Relaxed structures: amorphous SiO2/HfO2 with an oxide layer of 75% In and 25% Zr

Each slab has the added oxide between SiO2 below and HfO2 above. Learned potentials melted, quenched and relaxed it. DFT then relaxed only its middle, for up to 12 steps.

A slab (Hf24In6O109Si24Zr2), relaxed in r2SCAN:
165
Lattice="10.5 0 0 0 10.5 0 0 0 29" pbc="T T F"
O 5.676 0.878 5.044
O 5.989 3.707 5.176
O 4.788 8.552 5.26
O 7.83 5.786 5.451
O 5.156 6.067 5.806
Si 5.959 2.256 5.926
O -0.001 6.681 5.898
O 2.629 6.923 5.938
Si 5.198 10.013 5.863
Si 6.423 5.077 5.952
Si 4.192 7.309 6.166
O 2.158 2.069 6.32
O 1.403 4.589 6.315
Si 8.938 6.659 6.306
O 8.448 8.192 6.299
O 8.978 0.225 6.534
O 7.445 2.252 6.549
O 3.774 10.405 6.532
Si 1.363 6.176 6.638
O 10.113 2.678 6.842
O 6.44 9.789 6.884
O 4.737 2.256 7.026
Si 1.163 3.161 7.002
Si 3.377 1.341 7.116
Si 8.837 1.728 7.146
Si 8.029 9.513 7.092
O 6.666 4.734 7.546
O 8.926 6.031 7.817
O 4.245 7.67 7.763
O 1.363 6.406 8.266
O 6.693 7.176 8.387
Si 7.486 5.762 8.5
O 2.813 1.052 8.613
O 1.645 3.34 8.557
O 8.263 9.516 8.702
O 8.643 1.626 8.754
Si 5.213 7.354 9.004
In 2.727 5.448 9.382
Si 8.927 0.208 9.56
Si 2.423 2.318 9.598
O 4.68 5.944 9.612
O 0.029 10.3 9.701
O 7.685 5.262 10.002
O 5.06 8.511 10.133
O 3.49 3.388 10.185
O 1.438 1.862 10.756
O 1.577 8.014 10.858
Si 0.467 9.217 10.865
O 8.204 0.321 10.993
O 9.567 8.485 11.115
O 8.352 3.214 11.457
Si 7.487 4.597 11.46
O 2.533 5.687 11.479
Si 5.469 8.524 11.716
O 6.798 7.602 11.822
O 6.013 4.347 11.939
In 4.06 4.321 12.012
Si 1.586 6.888 12.079
O 1.029 10.123 12.106
O 5.923 10.058 12.103
Si 1.069 1.234 12.192
O 0.07 6.285 12.227
Si 7.428 0.022 12.38
Zr 8.632 7.507 12.495
O 10.094 1.688 12.602
O 8.284 5.474 12.598
O 4.35 8.06 12.748
Si 8.684 2.409 12.807
O 7.476 1.409 13.205
O 2.177 1.675 13.256
O 8.224 9.443 13.349
O 1.843 7.36 13.59
O 3.714 3.752 13.921
O 1.108 4.013 13.856
Hf 10.02 5.131 13.864
O 8.831 3.437 14.055
Si 2.33 2.993 14.262
O 9.255 7.123 14.51
In 3.353 8.333 14.502
In 8.963 9.688 15.322
O 9.458 1.154 15.404
O 2.201 2.388 15.736
O 6.934 5.668 15.77
O 9.74 4.943 15.889
Hf 8.975 2.984 16.144
O 4 7.087 16.142
O 3.38 9.625 16.082
In 1.036 0.867 16.328
Zr 8.546 6.572 16.342
O 7.619 8.583 16.416
O 0.226 9.365 16.382
Hf 5.228 5.637 16.733
O 7.433 3.135 17.292
O 10.375 2.485 17.403
O 4.003 4.266 17.467
Hf 3.969 8.564 17.653
O 5.735 7.304 17.944
O 9.151 7.499 18.137
O 1.576 0.205 18.234
O 1.725 5.508 18.327
O 2.127 8.155 18.357
O 5.545 9.914 18.352
O 8.958 10.199 18.424
O 8.888 4.827 18.481
O 6.202 4.95 18.47
Hf 7.354 8.889 18.457
Hf 0.3 9.024 18.492
In 0.589 3.872 18.717
Si 7.485 3.909 18.826
Si 3.884 3.674 18.957
O 2.498 2.841 19.157
O 5.019 2.555 19.265
O 7.679 2.46 19.656
Hf 2.074 6.603 19.836
O 4 7.425 19.816
Hf 5.524 0.795 19.886
Hf 5.681 6.333 19.918
Hf 9.155 6.299 19.944
Hf 1.875 1.086 19.96
Hf 9.062 1.059 19.965
O 7.355 7.528 20.003
O 0.271 7.595 20.041
O 0.164 2.235 20.094
O 3.94 4.821 20.19
O 3.733 0.078 20.351
O 7.402 4.897 20.439
O 0.294 10.191 20.369
O 7.286 10.286 20.358
O 0.261 5.062 20.467
O 2.058 0.885 22.041
O 5.558 0.888 22.041
O 9.05 0.89 22.042
O 2.059 6.135 22.04
O 5.556 6.138 22.04
O 9.05 6.139 22.04
O 2.063 3.609 22.232
O 5.563 3.611 22.237
O 9.062 3.613 22.238
O 2.063 8.859 22.233
O 5.563 8.862 22.238
O 9.061 8.864 22.238
Hf 0.312 4.725 22.524
Hf 3.812 4.726 22.524
Hf 7.311 4.729 22.527
Hf 0.313 9.975 22.525
Hf 3.814 9.976 22.526
Hf 7.311 9.979 22.529
Hf 2.063 2.14 23.624
Hf 5.562 2.141 23.627
Hf 9.061 2.143 23.627
Hf 2.063 7.389 23.623
Hf 5.563 7.389 23.626
Hf 9.061 7.392 23.625
O 0.309 0.846 23.994
O 3.813 0.846 23.997
O 7.308 0.85 24.001
O 0.309 6.096 23.992
O 3.812 6.095 23.996
O 7.307 6.099 23.999
O 0.315 8.537 24.05
O 0.315 3.287 24.051
O 3.81 3.288 24.051
O 7.314 3.291 24.053
O 3.812 8.537 24.052
O 7.314 8.54 24.053

A slab (Hf24In6O109Si24Zr2), relaxed in r2SCAN:
165
Lattice="10.5 0 0 0 10.5 0 0 0 29" pbc="T T F"
O 1.223 1.496 5.308
O 0.797 4.043 5.301
O 8.543 4.627 5.277
O 10.306 6.548 5.299
O 5.775 4.204 5.538
O 3.434 2.932 5.592
O 0.224 9.252 5.637
Si 10.056 5 5.781
Si 1.808 2.898 5.917
Si 1.114 0.074 6.089
Si 7.151 4.893 6.101
O 6.842 6.506 6.133
O 2.092 7.518 6.129
O 2.669 10.062 6.143
Si 0.482 7.724 6.181
O 4.549 8.046 6.439
Si 4.738 3.371 6.495
Si 3.081 8.616 6.777
Si 5.918 7.465 7.07
O 5.706 2.26 7.265
O 10.038 4.964 7.412
O 0.391 0.531 7.457
O 7.397 4.171 7.548
O 8.363 1.619 7.642
O 1.788 3.089 7.554
O 6.677 8.809 7.552
O 4.088 4.281 7.691
O 0.072 7.45 7.756
Si 7.131 2.637 8.032
Si 9.507 0.617 8.265
O 2.691 8.867 8.342
Si 2.647 4.184 8.427
O 1.87 5.605 8.416
Si 0.286 5.98 8.437
O 5.611 6.534 8.362
O 8.942 9.605 8.37
Si 7.537 9.067 8.897
O 7.784 7.527 9.46
O 7.149 2.629 9.634
O 9.823 1.29 9.699
Si 6.453 6.648 9.777
O 10.158 5.834 9.912
Si 2.706 9.093 9.932
O 2.477 3.749 9.991
O 6.782 9.872 10.066
O 1.81 10.4 10.324
O 4.867 3.421 10.374
O 6.761 5.198 10.435
O 4.199 9.572 10.375
Si 6.415 3.604 10.668
O 2.242 7.768 10.688
O 5.703 7.545 10.923
Si 5.622 9.198 11.012
Si 9.796 1.948 11.157
Si 3.487 3.313 11.171
O 9.545 3.565 11.154
Si 10.039 5.103 11.351
O 3.268 1.798 11.641
Si 2 0.769 11.688
O 0.726 1.733 11.877
O 8.729 1.165 12.082
O 6.745 3.223 12.189
O 0.852 5.27 12.245
O 8.841 5.852 12.254
O 3.526 4.351 12.45
In 2.062 6.849 12.445
O 5.716 9.77 12.506
O 2.213 10.286 12.937
In 7.249 4.842 13.17
In 3.991 9.558 13.541
O 8.119 8.841 13.579
Hf 8.539 0.181 13.735
O 3.507 7.549 13.721
O 0.577 7.858 13.761
In 9.138 7.152 13.907
Si 3.996 4.321 14.035
O 5.411 5.194 14.181
O 4.419 2.836 14.478
O 10.355 10.437 14.558
O 7.882 5.85 14.867
Si 0.553 9.016 14.936
O 7.434 1.267 15.017
O 2.925 5.067 14.98
O 4.24 0.132 15.279
O 2.045 9.11 15.594
In 3.178 7.036 15.716
Hf 5.441 1.702 15.75
O 9.686 3.383 15.867
O 10.039 8.324 16.047
Zr 6.212 5.778 16.094
O 5.295 7.559 16.153
O 1.741 2.658 16.487
O 6.712 3.315 16.464
Zr 2.555 0.492 16.566
Hf 8.364 2.154 16.733
Si 0.356 3.346 16.979
O 3.957 1.999 17.142
O 8.676 0.275 17.311
O 4.846 4.702 17.255
O 6.183 0.584 17.433
O 2.962 6.286 17.606
In 5.56 9.072 17.643
O 0.87 4.7 17.731
O 0.863 10.419 17.747
O 7.338 5.718 17.763
Hf 9.701 9.167 17.85
Hf 3.009 3.923 17.885
O 3.655 10.045 17.912
O 10.14 2.396 18.11
O 7.61 8.82 18.527
Hf 6.258 3.897 18.554
O 7.629 2.397 18.733
O 9.61 7.421 18.835
O 2.225 2.368 19.072
O 5.431 7.609 19.128
Hf 7.488 0.444 19.176
O 4.67 3.018 19.264
Hf 0.689 1.127 19.432
Hf 3.96 1.096 19.367
Hf 0.505 6.074 19.383
Hf 7.546 6.805 19.428
Hf 3.554 6.855 19.473
O 1.824 7.667 19.599
O 2.475 5.065 19.803
O 9.428 10.42 19.805
O 5.672 0.002 19.916
O 2.298 0.049 20.006
O 6.077 5.267 19.955
O 9.229 5.264 19.957
O 0.53 1.132 21.541
O 4.037 1.128 21.535
O 7.542 1.128 21.536
O 0.54 6.384 21.549
O 4.046 6.383 21.541
O 7.541 6.381 21.545
O 0.537 3.858 21.739
O 4.041 3.855 21.726
O 7.54 3.853 21.735
O 0.535 9.103 21.741
O 4.036 9.103 21.735
O 7.54 9.1 21.737
Hf 2.291 4.974 22.025
Hf 5.79 4.972 22.023
Hf 9.288 4.973 22.031
Hf 2.286 10.22 22.024
Hf 5.789 10.217 22.018
Hf 9.286 10.22 22.025
Hf 0.536 2.385 23.125
Hf 4.038 2.385 23.117
Hf 7.537 2.381 23.122
Hf 0.537 7.636 23.135
Hf 4.039 7.634 23.128
Hf 7.538 7.633 23.131
O 2.286 1.093 23.492
O 5.789 1.089 23.487
O 9.284 1.09 23.498
O 2.291 3.533 23.547
O 5.785 3.531 23.548
O 2.296 6.342 23.5
O 5.789 6.339 23.501
O 9.287 6.341 23.507
O 9.286 3.532 23.555
O 2.288 8.785 23.555
O 5.788 8.783 23.551
O 9.286 8.784 23.559

A slab (Hf24In6O109Si24Zr2), relaxed in r2SCAN:
165
Lattice="10.5 0 0 0 10.5 0 0 0 29" pbc="T T F"
O 5.078 5.465 5.23
O 4.267 8.167 5.176
O 4.216 2.88 5.305
O 3.462 0.288 5.419
O 9.48 2.924 5.617
O 1.594 2.156 5.699
O 6.843 3.628 5.669
O 1.657 8.867 5.816
Si 5.261 3.991 5.93
Si 5.203 6.975 5.856
Si 3.259 9.254 5.927
Si 3.172 1.799 5.976
O 6.788 7.422 5.958
O 10.28 0.239 6.052
O 8.656 5.58 6.139
Si 0.085 1.847 6.248
Si 8.335 3.964 6.244
O 9.494 8.159 6.188
Si 0.212 9.227 6.539
Si 8.275 7.118 6.62
O 4.516 6.729 7.295
O 4.916 3.97 7.542
O 3.715 9.208 7.497
O 3.427 1.845 7.587
O 0.013 2.103 7.849
O 8.313 3.641 7.824
O 8.092 7.309 8.24
O 0.502 9.185 8.157
Si 3.869 7.798 8.295
Si 4.4 2.756 8.515
Si 9.313 2.744 8.718
O 2.362 7.375 8.723
O 5.733 1.923 8.91
Si 1.359 8.5 9.344
O 8.306 1.651 9.381
O 4.718 8.031 9.638
O 3.628 3.533 9.687
Si 8.157 6.944 9.813
O 9.995 3.403 10.013
Si 6.865 1.977 10.084
O 9.199 5.766 10.159
O 2.054 9.643 10.295
O 6.689 6.518 10.386
O 0.478 7.645 10.38
O 1.4 5.042 10.518
O 6.782 3.446 10.728
O 8.558 8.257 10.677
Si 2.512 3.848 10.813
Si 10.287 4.778 10.819
Si 5.537 7.562 10.942
O 6.658 0.791 11.145
O 1.791 2.466 11.13
Si 9.926 8.16 11.535
O 6.148 8.792 11.723
In 5.532 4.557 11.832
Si 1.664 9.583 11.896
O 3.398 4.463 12.025
O 4.741 6.582 11.957
O 0.016 9.611 11.965
O 4.447 0.109 12.348
Si 6.049 10.315 12.263
In 0.355 2.291 12.45
O 10.184 4.421 12.403
O 2.358 8.342 12.617
O 9.953 7.119 12.729
O 1.949 0.464 12.75
In 2.773 6.37 12.773
Si 3.434 0.697 13.434
O 3.713 2.284 13.614
O 6.34 4.249 13.62
O 6.749 10.471 13.671
O 9.543 1.776 13.766
O 1.657 5.623 14.284
Zr 9.942 5.861 14.331
O 8.81 4.189 14.896
O 3.402 10.46 14.859
Si 9.196 2.588 15.125
Si 3.856 2.953 15.107
O 8.452 7.046 15.095
O 4.262 4.526 15.327
Zr 6.616 4.026 15.471
In 6.633 0.346 15.613
O 7.71 2.139 15.623
O 5.178 2.21 15.76
O 2.399 2.884 15.772
O 10.324 2.358 16.215
O 0.224 5.717 16.188
Hf 2.124 4.884 16.296
O 6.399 6.046 16.34
Si 7.401 7.368 16.272
O 6.524 8.761 16.282
O 0.583 9.029 16.434
Hf 2.226 10.062 16.456
O 3.118 6.225 17.37
O 3.173 8.676 17.481
O 6.282 3.883 17.646
O 6.338 0.461 17.688
O 8.285 7.383 17.72
O 3.705 0.552 17.844
O 1.134 0.546 17.872
O 3.731 3.827 17.966
O 8.929 3.854 18.016
Hf 5.002 5.532 17.952
O 9.12 0.453 18.054
In 5.059 2.18 18.081
O 1.102 4.239 18.122
In 9.925 5.718 18.095
Hf 10.266 2.252 18.23
Hf 5.075 9.366 18.187
Hf 10.357 9.238 18.328
O 5.443 7.437 18.461
O 0.685 7.247 18.676
Hf 2.562 7.574 19.207
Hf 2.432 0.541 19.527
Hf 7.688 0.474 19.475
Hf 2.506 3.838 19.535
Hf 7.557 3.881 19.477
O 6.321 5.521 19.612
Hf 7.304 7.387 19.6
O 6.504 2.149 19.653
O 1.224 2.22 19.701
O 1.321 9.335 19.688
O 6.48 9.32 19.667
O 3.452 5.744 19.878
O 8.846 5.781 19.936
O 8.955 9.088 19.9
O 3.822 9.271 19.9
O 3.748 2.197 19.979
O 9.011 2.197 19.962
O 2.556 0.467 21.603
O 7.805 0.464 21.603
O 2.556 3.964 21.605
O 7.803 3.966 21.605
O 2.555 7.466 21.602
O 7.806 7.461 21.602
O 5.083 0.466 21.804
O 10.336 0.462 21.803
O 5.083 3.968 21.803
O 10.333 3.96 21.804
O 5.084 7.466 21.801
O 10.334 7.463 21.8
Hf 3.973 2.216 22.087
Hf 9.223 2.211 22.089
Hf 3.972 5.717 22.088
Hf 9.223 5.712 22.087
Hf 3.973 9.215 22.088
Hf 9.224 9.214 22.087
Hf 1.312 0.461 23.19
Hf 6.558 0.464 23.19
Hf 1.309 3.96 23.19
Hf 6.558 3.966 23.191
Hf 1.308 7.462 23.189
Hf 6.561 7.464 23.189
O 0.166 2.211 23.615
O 2.607 2.213 23.561
O 5.413 2.218 23.616
O 7.853 2.213 23.559
O 0.166 5.712 23.613
O 2.607 5.715 23.561
O 5.416 5.718 23.615
O 7.857 5.717 23.562
O 0.166 9.212 23.614
O 2.607 9.213 23.561
O 5.415 9.214 23.614
O 7.856 9.216 23.559

A slab (Hf24In6O109Si24Zr2), relaxed in r2SCAN:
165
Lattice="10.5 0 0 0 10.5 0 0 0 29" pbc="T T F"
O 6.141 0.869 5.203
O 4.824 8.987 5.324
O 6.362 3.542 5.43
O 5.346 5.989 5.382
O 8.602 1.873 5.49
O 3.577 0.885 5.824
Si 7.016 2.098 5.83
Si 4.957 0.007 5.931
O 0.947 1.643 5.964
O 10.083 3.88 5.953
O 9.335 6.486 6.014
Si 5.143 7.518 5.991
O 1.465 5.712 6.058
Si 9.977 2.309 6.299
Si 5.979 4.816 6.36
Si 10.425 5.354 6.51
O 6.708 7.78 6.472
Si 2.174 0.802 6.644
O 1.809 9.721 6.616
Si 7.979 6.825 6.89
O 3.753 7.246 6.854
O 7.331 5.355 7.079
Si 2.366 6.455 7.209
O 6.782 2.084 7.443
O 5.356 10.391 7.529
O 5.014 4.557 7.64
O 9.706 1.882 7.846
O 1.222 7.476 7.754
Si 1.21 9.049 7.964
O 10.347 5.186 8.125
O 2.41 1.189 8.24
O 8.545 7.534 8.209
O 10.334 9.829 8.239
Si 6.513 0.741 8.3
O 2.702 5.34 8.335
O 7.905 10.429 8.319
Si 9.359 0.531 8.68
Si 4.13 4.897 8.957
O 2.107 9.382 9.287
O 4.867 6.24 9.633
Si 2.361 0.432 9.673
Si 10.109 4.901 9.705
O 6.021 0.974 9.789
Si 8.512 7.151 9.775
O 8.635 5.538 9.965
O 5.015 8.902 10.003
O 10.197 3.355 10.094
O 9.236 0.939 10.242
O 3.874 3.872 10.177
O 7.12 7.544 10.434
O 1.216 1.183 10.485
Si 5.524 7.443 10.48
O 9.751 7.893 10.525
O 3.649 0.508 10.647
Si 5.185 10.39 10.653
Si 10.347 1.948 10.837
O 0.556 5.674 10.781
Si 0.23 7.08 11.565
Si 3.59 3.824 11.816
O 1.654 7.715 11.905
O 5.239 7.319 12.103
O 5.702 10.406 12.148
O 2.16 3.102 12.152
O 4.666 2.742 12.445
O 10.294 2.103 12.456
O 3.481 5.275 12.498
O 6.571 5.118 12.755
O 9.836 6.928 12.94
In 4.038 0.545 13.115
Si 1.279 2.184 13.149
Zr 3.117 7.215 13.204
O 1.937 0.72 13.312
Si 6.104 6.523 13.3
In 6.254 3.316 13.645
O 3.446 9.107 13.68
O 7.368 7.305 13.994
Si 8.989 7.359 14.268
O 5.013 6.729 14.519
O 1.171 2.822 14.647
O 1.764 7.348 14.688
In 1.653 9.593 14.837
O 9.265 8.823 14.862
O 4.383 1.283 14.976
O 7.665 2.985 15.116
O 4.953 3.891 15.198
O 9.367 6.337 15.47
O 0.085 0.322 15.59
In 3.158 2.898 15.663
In 0.869 5.785 15.679
Hf 9.9 2.225 15.956
O 6.187 9.295 16.099
O 2.547 4.773 16.295
Zr 5.97 7.325 16.292
O 10.065 4.198 16.355
O 2.863 9.92 16.491
Hf 4.831 0.182 16.692
Hf 6.277 3.598 16.653
O 6.919 5.555 16.656
Hf 8.973 9.656 16.705
O 8.592 1.111 16.955
O 6.084 1.693 17.299
O 7.965 7.715 17.404
O 3.442 1.81 17.479
Hf 8.864 5.311 17.478
O 0.627 2.13 17.583
O 1.173 6.607 17.635
O 4.378 7.18 17.578
O 0.014 9.288 17.889
In 1.774 0.394 18.036
O 7.892 3.567 17.985
O 4.731 4.231 18.084
Hf 3.061 5.564 18.062
O 4.868 9.96 18.574
O 7.872 10.083 18.748
Hf 7.651 1.636 18.841
O 10.002 4.76 19.015
Hf 4.047 2.69 19.249
O 2.416 4.112 19.244
Hf 0.798 7.873 19.154
Hf 4.109 8.387 19.346
O 2.253 9.29 19.276
Hf 0.539 3.163 19.376
Hf 7.671 8.259 19.36
O 2.598 6.849 19.741
O 9.394 7.297 19.742
O 2.311 1.656 19.816
O 9.458 1.847 19.788
O 5.866 1.864 19.833
O 5.93 7.368 19.769
O 7.668 3.006 21.45
O 0.665 8.256 21.448
O 4.16 8.258 21.448
O 7.667 8.256 21.445
O 0.666 3.007 21.453
O 4.16 3.009 21.451
O 0.669 0.48 21.642
O 4.168 0.483 21.642
O 7.669 0.481 21.644
O 0.67 5.728 21.644
O 4.167 5.732 21.643
O 7.67 5.73 21.637
Hf 2.417 1.601 21.935
Hf 5.919 1.598 21.934
Hf 9.42 1.598 21.935
Hf 2.418 6.849 21.934
Hf 5.92 6.848 21.929
Hf 9.42 6.847 21.931
Hf 0.669 4.263 23.037
Hf 4.168 4.266 23.034
Hf 7.67 4.264 23.03
Hf 0.668 9.511 23.033
Hf 4.167 9.515 23.032
Hf 7.669 9.511 23.031
O 2.417 2.973 23.407
O 5.917 2.974 23.402
O 9.419 2.971 23.406
O 2.416 8.223 23.403
O 5.918 8.222 23.397
O 9.417 8.22 23.4
O 2.419 0.164 23.462
O 5.918 0.162 23.46
O 9.419 0.161 23.462
O 2.421 5.415 23.464
O 5.921 5.414 23.458
O 9.417 5.413 23.46

A slab (Hf24In6O109Si24Zr2), relaxed in r2SCAN:
165
Lattice="10.5 0 0 0 10.5 0 0 0 29" pbc="T T F"
O 1.266 4.502 5.311
O 0.423 7.21 5.42
O 9.204 5.132 5.488
O 2.024 1.841 5.637
O 6.231 4.824 5.676
O 7.524 7.031 5.745
O 1.295 9.807 5.705
O 6.347 9.361 5.826
Si 0.225 5.643 5.876
O 9.134 9.117 5.86
O 3.734 3.728 6.02
Si 2.143 3.384 6.14
Si 7.704 5.474 6.083
Si 0.193 8.676 6.145
O 3.873 10.435 6.229
Si 7.675 8.526 6.307
Si 2.305 0.413 6.37
Si 4.957 4.532 6.705
Si 5.14 9.681 6.902
O 4.251 5.845 7.343
O 0.579 5.734 7.47
O 7.866 5.01 7.631
O 4.654 8.32 7.641
O 1.551 3.405 7.682
O 0.396 8.59 7.736
O 5.615 3.677 7.922
O 7.579 8.41 7.932
O 2.048 0.667 7.954
O 5.914 10.472 8.103
O 7.849 2.363 8.371
Si 4.088 7.032 8.431
Si 7.139 3.821 8.451
Si 1.022 4.642 8.594
O 2.556 7.418 8.781
Si 7.001 9.549 8.926
Si 1.189 8.236 9.085
O 10.202 4.007 9.317
O 8.194 0.023 9.431
Si 1.909 0.569 9.548
Si 7.908 1.563 9.824
O 2.097 4.868 9.799
O 4.885 6.632 9.752
O 1.441 9.567 9.941
O 0.814 1.649 9.969
O 7.133 4.468 9.973
O 0.266 7.251 9.965
O 6.307 8.773 10.141
O 3.257 0.827 10.4
Si 10.429 2.886 10.477
O 6.562 1.55 10.756
O 8.998 2.231 10.813
Si 5.49 7.607 10.897
Si 7.49 5.299 11.315
O 8.963 5.991 11.303
Si 9.93 7.293 11.325
Si 2.176 4.332 11.377
O 3.284 3.146 11.547
O 9.089 8.686 11.46
O 0.7 3.645 11.679
O 6.53 6.61 11.719
Si 3.295 1.554 11.862
O 4.393 8.228 11.862
Si 6.319 0.971 12.254
O 2.508 5.486 12.388
O 6.956 9.963 12.368
O 7.369 4.228 12.511
O 4.719 1.108 12.588
O 0.434 7.26 12.611
Si 8.47 9.478 12.731
O 2.103 1.105 12.828
In 2.94 7.325 12.976
O 9.307 0.22 13.319
O 6.939 1.723 13.539
O 8.343 8.378 13.948
O 4.734 6.319 13.963
Si 7.76 4.25 14.099
O 8.17 5.81 14.315
In 9.905 6.905 14.324
Zr 6.429 7.407 14.322
O 2.277 8.698 14.402
O 8.975 3.238 14.482
In 1.734 0.254 14.598
Hf 8.67 1.354 14.849
O 5.47 8.941 14.884
In 5.233 1.803 15.029
O 3.897 3.343 15.118
O 6.48 3.935 15.051
Zr 4.746 5.031 15.509
O 3.53 0.523 15.757
O 10.486 0.646 15.752
O 6.983 0.863 15.862
In 3.738 8.706 15.931
O 0.259 6.303 15.973
O 6.357 6.532 16.112
O 3.524 6.611 16.419
O 8.73 1.845 17.542
O 2.284 9.431 17.485
O 5.187 1.931 17.567
O 8.726 4.468 17.63
O 4.997 4.761 17.732
Hf 10.445 5.608 17.727
O 5.182 9.815 17.696
O 8.58 9.831 17.716
Hf 10.297 0.636 17.846
O 1.639 1.545 17.83
O 1.699 4.374 17.76
Hf 3.497 0.727 17.891
Hf 6.922 0.71 17.877
In 7.115 5.815 17.886
Hf 3.129 5.808 18.195
O 9.132 6.992 18.364
O 1.346 6.837 18.637
O 6.746 7.503 19.042
Hf 8.688 3.233 19.235
Hf 5.193 3.311 19.211
Hf 1.889 8.617 19.25
Hf 1.619 3.066 19.305
O 3.697 7.44 19.25
Hf 8.552 8.597 19.253
O 3.489 2.147 19.424
O 6.934 2.126 19.37
Hf 5.232 8.706 19.352
O 10.339 1.963 19.482
O 0.029 9.62 19.491
O 10.43 4.526 19.719
O 6.95 4.625 19.708
O 3.448 4.605 19.811
O 3.457 9.989 19.752
O 6.93 9.96 19.752
O 1.708 3.477 21.396
O 5.212 3.468 21.399
O 8.708 3.472 21.396
O 1.703 8.723 21.395
O 5.21 8.719 21.401
O 8.7 8.722 21.399
O 1.709 0.747 21.597
O 5.209 0.744 21.604
O 8.707 0.747 21.6
O 1.707 5.999 21.581
O 5.206 5.993 21.589
O 8.704 5.997 21.586
Hf 3.454 4.88 21.879
Hf 6.956 4.878 21.879
Hf 10.455 4.882 21.874
Hf 3.457 10.133 21.891
Hf 6.957 10.13 21.892
Hf 10.456 10.133 21.885
Hf 1.709 2.219 22.982
Hf 5.21 2.215 22.986
Hf 8.71 2.218 22.984
Hf 1.705 7.463 22.975
Hf 5.207 7.46 22.979
Hf 8.705 7.461 22.978
O 10.458 3.507 23.347
O 3.458 1.067 23.418
O 6.96 1.065 23.42
O 10.46 1.067 23.413
O 3.456 3.506 23.351
O 6.96 3.505 23.354
O 3.453 6.311 23.405
O 6.955 6.309 23.406
O 10.456 6.311 23.401
O 6.954 8.749 23.359
O 3.451 8.751 23.354
O 10.451 8.752 23.35

A slab (Hf24In6O109Si24Zr2), relaxed in r2SCAN:
165
Lattice="10.5 0 0 0 10.5 0 0 0 29" pbc="T T F"
O 4.432 2.27 5.194
O 1.666 3.479 5.311
O 6.175 0.134 5.48
O 9.395 3.806 5.539
O 7.003 2.709 5.612
Si 5.783 1.675 5.921
Si 3.135 2.977 5.927
O 8.606 9.774 5.863
O 6.801 7.912 6.136
O 7.207 5.324 6.154
O 0.163 8.031 6.186
Si 0.353 3.848 6.263
Si 7.929 3.869 6.265
Si 7.053 9.508 6.306
O 0.58 0.2 6.42
O 3.737 4.37 6.492
O 2.503 6.864 6.639
Si 10.016 9.482 6.603
O 2.725 1.775 6.933
O 0.433 5.36 6.879
Si 6.63 6.561 7.041
Si 0.928 6.899 7.092
Si 3.577 5.791 7.238
O 5.041 6.431 7.33
Si 1.262 1.297 7.423
O 0.365 2.667 7.409
O 5.627 1.62 7.556
O 8.175 3.65 7.852
O 6.676 9.743 7.879
O 9.646 9.429 8.171
O 7.392 6.573 8.486
Si 6.426 0.661 8.614
O 0.65 7.372 8.648
O 2.892 5.455 8.67
O 1.536 0.612 8.851
O 7.923 1.244 8.876
Si 8.071 2.827 9.215
Si 10.173 8.451 9.359
O 3.562 3.038 9.873
O 6.684 3.3 9.944
O 5.63 0.507 9.956
Si 3.451 4.628 10.009
Si 7.513 7.035 10.043
O 8.933 7.769 10.137
O 9.309 3.176 10.17
Si 1.253 0.229 10.364
O 4.945 5.222 10.438
O 0.478 9.32 10.456
O 6.375 7.904 10.804
O 7.586 5.592 10.903
In 4.298 1.517 11.009
Si 6.294 4.495 10.961
O 2.706 0.146 11.06
O 0.415 1.323 11.195
O 2.379 4.875 11.226
O 2.72 7.462 11.203
In 9.818 4.662 11.31
O 0.266 6.328 11.63
Si 1.878 6.29 11.869
Si 6.101 8.645 12.245
O 5.096 9.906 12.191
In 3.2 9.077 12.306
O 6.198 3.859 12.418
Si 0.332 1.585 12.771
O 10.372 3.181 12.938
O 7.516 8.879 12.97
O 4.357 2.035 13.119
O 5.128 7.7 13.239
O 1.78 1.462 13.436
O 9.728 0.685 13.489
O 2.103 6.276 13.516
O 1.659 8.904 13.629
Hf 6.278 2.579 13.979
Si 3.16 1.7 14.226
O 8.135 3.057 14.188
Hf 8.366 10.04 14.303
Si 9.604 3.596 14.385
O 9.845 5.179 14.487
Si 1.85 7.578 14.482
O 6.719 0.662 14.636
Si 4.898 7.337 14.811
O 5.141 5.766 14.884
O 3.57 0.336 14.973
O 3.019 2.997 15.2
O 3.336 7.745 15.314
O 0.761 7.299 15.639
O 10.343 3.033 15.715
O 5.736 3.149 15.752
O 5.767 8.244 15.844
O 8.958 9.188 15.862
Hf 4.081 4.518 15.96
In 5.224 10.338 15.989
Hf 0.384 5.139 16.244
O 2.43 5.513 16.367
In 9.8 8.05 17.323
O 9.099 4.657 17.364
O 4.609 6.29 17.61
Hf 2.612 7.325 17.615
O 4.356 1.161 17.698
O 8.013 1.628 17.742
O 6.412 9.985 17.66
In 6.118 2.482 17.792
O 4.185 3.693 17.793
O 1.133 3.804 17.776
O 0.903 1.295 17.871
Zr 9.753 2.655 17.933
O 0.628 6.409 17.873
O 7.906 7.054 17.862
Hf 6.063 7.849 18.098
O 1.382 8.888 18.092
O 4.06 8.744 18.233
Hf 2.638 2.399 18.306
O 9.421 9.369 18.892
O 6.456 4.144 18.962
Hf 8.142 5.391 19.129
Hf 7.821 0.05 19.239
Zr 4.543 5.083 19.316
Hf 4.677 10.345 19.31
Hf 0.716 10.376 19.27
Hf 0.863 5.066 19.427
O 2.703 6.411 19.519
O 9.685 3.849 19.594
O 2.708 0.859 19.717
O 6.12 6.484 19.747
O 9.635 1.202 19.76
O 6.142 1.298 19.758
O 2.681 3.749 19.773
O 6.303 9.107 19.788
O 9.737 6.422 19.879
O 0.94 0.049 21.422
O 7.948 0.049 21.423
O 4.442 0.053 21.422
O 0.939 5.299 21.423
O 4.438 5.302 21.421
O 7.948 5.301 21.423
O 0.94 2.577 21.618
O 4.437 2.58 21.615
O 7.938 2.578 21.62
O 0.936 7.827 21.622
O 4.436 7.829 21.619
O 7.934 7.827 21.621
Hf 2.688 1.466 21.906
Hf 6.186 1.468 21.907
Hf 9.689 1.464 21.906
Hf 2.686 6.717 21.907
Hf 6.185 6.716 21.909
Hf 9.686 6.714 21.909
Hf 0.94 4.051 23.007
Hf 4.437 4.052 23.006
Hf 7.941 4.051 23.007
Hf 0.937 9.302 23.008
Hf 4.437 9.302 23.007
Hf 7.938 9.301 23.008
O 2.687 0.097 23.378
O 6.189 0.096 23.377
O 9.689 0.094 23.38
O 2.689 2.905 23.432
O 6.186 2.906 23.431
O 9.689 2.905 23.43
O 2.687 5.347 23.38
O 6.188 5.345 23.378
O 9.69 5.346 23.382
O 2.688 8.156 23.433
O 6.183 8.155 23.435
O 9.685 8.154 23.432
